Relaxed structures: F-43m BAs(111)A on R-3m Th3N4(0001)

4 cells of BAs(111)A on 3 of Th3N4(0001), with [1-10] along [10-10]; the film is strained by −0.8% and −0.8% in the plane and +0.3% along its normal. The learned potential PET-MAD placed the film on the substrate, for up to three pairs of terminations. DFT then relaxed up to 6 Å on each side of the interface, with the rest of the substrate held and the rest of the film rigid, and the same atoms of each slab alone.

The interface (32 As, 32 B, 24 N and 18 Th atoms), relaxed in r2SCAN+rVV10:
106
Lattice="0 6.7065 0 -5.808 -3.3533 0 0 0 53.76" pbc="T T F"
N -1.953 1.102 7.343
N -3.889 4.456 7.343
N -0.017 4.456 7.343
Th -3.889 2.219 7.914
Th -0.017 2.219 7.914
Th -1.953 5.572 7.914
N -3.867 -0.002 9.737
N -5.803 3.352 9.737
N -1.931 3.352 9.737
Th -1.95 1.105 10.946
Th -3.887 4.458 10.946
Th -0.015 4.458 10.946
N -1.936 -1.118 12.13
N -3.872 2.236 12.13
N 0 2.235 12.13
Th -3.872 0 13.974
Th 0 0 13.974
Th -1.936 3.353 13.974
N -3.872 -2.236 14.549
N -1.936 1.118 14.549
N 0 4.471 14.549
N -3.872 0 16.425
N 0 0 16.425
N -1.936 3.353 16.425
Th -3.872 -2.236 17.001
Th -1.936 1.118 17.001
Th 0 4.471 17.001
N -1.936 -1.118 18.844
N -3.872 2.236 18.844
N 0 2.236 18.844
Th -3.927 0.006 20
Th -1.949 3.403 20.011
Th -5.694 3.258 20.128
N -0.074 4.169 21.176
N -3.58 -1.926 21.303
N -2.354 1.453 21.61
N -5.679 3.319 22.485
Th -2.01 -0.889 22.944
Th -0.139 2.261 22.957
Th -3.78 2.303 23.36
N -4.09 -0.057 23.819
N -1.779 3.748 23.873
B -4.245 -0.405 25.234
B -1.506 0.94 25.264
B -1.646 4.092 25.291
As -5.335 -2.38 25.924
As -2.411 -0.74 26.086
As -5.443 0.994 26.126
As -2.485 2.481 26.219
B -5.339 -2.402 28.06
B -2.436 -0.773 28.154
B -5.381 0.934 28.161
B -2.467 2.562 28.217
As -3.424 4.268 28.844
As -0.505 5.979 28.844
As -3.438 0.89 28.87
As -0.515 2.591 28.855
B -3.422 0.918 30.921
B -0.518 2.595 30.921
B -3.422 4.271 30.921
B -0.518 5.948 30.921
As -4.39 -0.758 31.617
As -1.486 0.919 31.617
As -4.39 2.595 31.617
As -1.486 4.272 31.617
B -4.39 -0.759 33.688
B -1.486 0.918 33.688
B -4.39 2.595 33.688
B -1.486 4.271 33.688
As -5.358 -2.435 34.385
As -2.454 -0.758 34.385
As -5.358 0.919 34.385
As -2.454 2.595 34.385
B -5.358 -2.435 36.456
B -2.454 -0.758 36.456
B -5.358 0.918 36.456
B -2.454 2.595 36.456
As -3.422 0.919 37.153
As -0.518 2.595 37.153
As -3.422 4.272 37.153
As -0.518 5.949 37.153
B -3.422 0.918 39.224
B -0.518 2.595 39.224
B -3.422 4.271 39.224
B -0.518 5.948 39.224
As -4.39 -0.758 39.921
As -1.486 0.919 39.921
As -4.39 2.595 39.921
As -1.486 4.272 39.921
B -4.378 -0.761 41.993
B -1.491 0.906 41.992
B -4.39 2.592 41.968
B -1.492 4.279 41.992
As -5.361 -2.428 42.638
As -5.361 0.911 42.639
As -2.445 2.594 42.638
As -2.452 -0.757 42.794
B -5.393 -2.369 44.658
B -5.392 0.85 44.66
B -2.379 2.592 44.659
B -2.45 -0.76 45.155
As -3.491 1.043 45.483
As -3.49 4.148 45.478
As -0.368 5.947 45.48
As -0.517 2.594 45.581
B -4.386 2.594 46.535

The strained slab of F-43m BAs(111)A alone (32 As and 32 B atoms), relaxed in r2SCAN+rVV10:
64
Lattice="0 6.7065 0 -5.808 -3.3533 0 0 0 34.56" pbc="T T F"
B -4.432 -0.588 6.979
B -1.398 1.163 6.977
B -1.397 4.366 6.98
As -5.24 -2.389 7.057
As -5.241 1.212 7.063
As -2.553 2.767 7.057
As -2.409 -0.588 7.22
B -5.306 -2.273 9.225
B -5.305 1.099 9.227
B -2.417 2.765 9.225
B -2.407 -0.589 9.333
As -3.38 1.1 9.941
As -0.47 2.767 9.911
As -3.382 4.43 9.941
As -0.458 6.119 9.941
B -3.373 1.088 12.004
B -0.469 2.765 12.004
B -3.373 4.442 12.004
B -0.469 6.118 12.004
As -4.341 -0.588 12.701
As -1.437 1.089 12.701
As -4.341 2.765 12.701
As -1.437 4.442 12.701
B -4.341 -0.588 14.772
B -1.437 1.088 14.772
B -4.341 2.765 14.772
B -1.437 4.442 14.772
As -5.309 -2.264 15.469
As -2.405 -0.588 15.469
As -5.309 1.089 15.469
As -2.405 2.765 15.469
B -5.309 -2.265 17.54
B -2.405 -0.588 17.54
B -5.309 1.088 17.54
B -2.405 2.765 17.54
As -3.373 1.089 18.236
As -0.469 2.766 18.236
As -3.373 4.442 18.236
As -0.469 6.119 18.236
B -3.373 1.088 20.308
B -0.469 2.765 20.308
B -3.373 4.442 20.308
B -0.469 6.118 20.308
As -4.341 -0.588 21.004
As -1.437 1.089 21.004
As -4.341 2.765 21.004
As -1.437 4.442 21.004
B -4.329 -0.591 23.077
B -1.442 1.077 23.076
B -4.341 2.762 23.052
B -1.443 4.449 23.076
As -5.312 -2.258 23.721
As -5.312 1.082 23.722
As -2.396 2.764 23.721
As -2.403 -0.587 23.878
B -5.344 -2.199 25.742
B -5.343 1.02 25.744
B -2.33 2.763 25.742
B -2.401 -0.589 26.239
As -3.442 1.213 26.566
As -3.442 4.318 26.562
As -0.319 6.118 26.564
As -0.468 2.764 26.665
B -4.338 2.764 27.619

The interface (32 As, 32 B, 24 N and 18 Th atoms), relaxed in r2SCAN+rVV10:
106
Lattice="0 6.7065 0 -5.808 -3.3533 0 0 0 53.76" pbc="T T F"
N -1.953 1.102 6.736
N -3.889 4.456 6.736
N -0.017 4.456 6.736
Th -3.889 2.219 7.307
Th -0.017 2.219 7.307
Th -1.953 5.572 7.307
N -3.867 -0.002 9.13
N -5.803 3.352 9.13
N -1.931 3.352 9.13
Th -1.95 1.105 10.339
Th -3.887 4.458 10.339
Th -0.015 4.458 10.339
N -1.936 -1.118 11.523
N -3.872 2.236 11.523
N 0 2.235 11.523
Th -3.872 0 13.367
Th 0 0 13.367
Th -1.936 3.353 13.367
N -3.872 -2.236 13.943
N -1.936 1.118 13.943
N 0 4.471 13.943
N -3.872 0 15.818
N 0 0 15.818
N -1.936 3.353 15.818
Th -3.872 -2.236 16.394
Th -1.936 1.118 16.394
Th 0 4.471 16.394
N -1.936 -1.118 18.238
N -3.872 2.236 18.238
N 0 2.236 18.238
Th -3.877 0.026 19.413
Th -5.804 3.312 19.421
Th -1.928 3.328 19.466
N -0.172 4.389 20.546
N -1.744 0.942 20.626
N -3.916 -1.877 20.753
Th -0.019 2.189 22.326
Th -1.889 5.593 22.326
N -1.908 3.333 22.861
N -0.046 -0.02 23.081
N -3.968 0.135 23.377
Th -3.814 2.506 23.68
As -3.855 -1.145 24.738
B -5.55 -1.886 26.387
B -2.876 2.99 26.398
B -2.938 -0.426 26.456
B -5.764 1.368 26.734
As -0.899 -0.249 26.873
As -0.925 3.015 27.009
As -3.806 1.323 27.114
As -3.749 -2.103 27.312
B -0.895 -0.315 29.121
B -3.818 1.329 29.225
B -0.891 3.022 29.169
B -3.794 -2.037 29.308
As -4.777 -0.346 29.898
As -1.867 1.346 29.856
As -4.788 3 29.896
As -1.842 4.702 29.876
B -4.782 -0.341 31.955
B -1.878 1.335 31.955
B -4.782 3.012 31.955
B -1.878 4.688 31.955
As -5.75 -2.018 32.652
As -2.846 -0.341 32.652
As -5.75 1.336 32.652
As -2.846 3.012 32.652
B -5.75 -2.018 34.723
B -2.846 -0.342 34.723
B -5.75 1.335 34.723
B -2.846 3.012 34.723
As -3.814 -2.018 35.42
As -0.91 -0.341 35.42
As -3.814 1.336 35.42
As -0.91 3.012 35.42
B -3.814 -2.018 37.491
B -0.91 -0.342 37.491
B -3.814 1.335 37.491
B -0.91 3.012 37.491
As -4.782 -0.341 38.188
As -1.878 1.336 38.188
As -4.782 3.012 38.188
As -1.878 4.689 38.188
B -4.782 -0.341 40.259
B -1.878 1.335 40.259
B -4.782 3.012 40.259
B -1.878 4.688 40.259
As -5.75 -2.018 40.955
As -2.846 -0.341 40.955
As -5.75 1.336 40.955
As -2.846 3.012 40.955
B -2.845 -0.342 42.914
B -5.754 -2.015 43.069
B -5.752 1.329 43.07
B -2.841 3.01 43.069
As -3.793 -1.98 43.732
As -0.951 -0.34 43.734
As -3.79 1.299 43.732
As -0.911 3.013 43.763
B -3.377 -1.266 45.618
B -1.778 -0.341 45.622
B -3.376 0.582 45.62
B -0.915 3.01 45.806
As -4.824 -0.336 46.801
As -1.854 1.369 46.809
As -1.857 4.657 46.804

The strained slab of F-43m BAs(111)A alone (32 As and 32 B atoms), relaxed in r2SCAN+rVV10:
64
Lattice="0 6.7065 0 -5.808 -3.3533 0 0 0 35.84" pbc="T T F"
As -1.677 -0.568 6.939
B -3.382 -0.568 8.461
B -0.824 0.907 8.461
B -0.824 4.662 8.46
B -3.612 2.785 8.811
As -4.596 -2.219 8.998
As -4.596 1.082 8.998
As -1.646 2.785 8.998
As -1.677 -0.57 9.567
B -4.582 -2.242 11.201
B -4.582 1.104 11.201
B -1.672 2.784 11.201
B -1.676 -0.569 11.515
As -5.548 -0.569 11.908
As -2.659 1.134 11.972
As -5.518 2.784 11.972
As -2.659 4.435 11.972
B -5.548 -0.568 14.033
B -2.644 1.108 14.033
B -5.548 2.785 14.033
B -2.644 4.462 14.033
As -3.612 -0.568 14.73
As -0.708 1.109 14.73
As -3.612 2.786 14.73
As -0.708 4.462 14.73
B -3.612 -0.568 16.801
B -0.708 1.108 16.801
B -3.612 2.785 16.801
B -0.708 4.462 16.801
As -4.58 -2.244 17.497
As -1.676 -0.568 17.497
As -4.58 1.109 17.497
As -1.676 2.786 17.497
B -4.58 -2.245 19.568
B -1.676 -0.568 19.568
B -4.58 1.108 19.568
B -1.676 2.785 19.568
As -5.548 -0.568 20.265
As -2.644 1.109 20.265
As -5.548 2.785 20.265
As -2.644 4.462 20.265
B -5.548 -0.568 22.336
B -2.644 1.108 22.336
B -5.548 2.785 22.336
B -2.644 4.462 22.336
As -3.612 -0.568 23.033
As -0.708 1.109 23.033
As -3.612 2.786 23.033
As -0.708 4.462 23.033
B -3.611 -0.569 24.992
B -0.712 1.112 25.147
B -3.607 2.783 25.146
B -0.709 4.456 25.148
As -4.558 -2.207 25.809
As -1.717 -0.567 25.812
As -4.556 1.073 25.81
As -1.676 2.786 25.841
B -4.143 -1.492 27.696
B -2.544 -0.568 27.7
B -4.141 0.355 27.698
B -1.681 2.784 27.883
As -5.589 -0.563 28.878
As -2.62 1.142 28.887
As -2.623 4.43 28.881
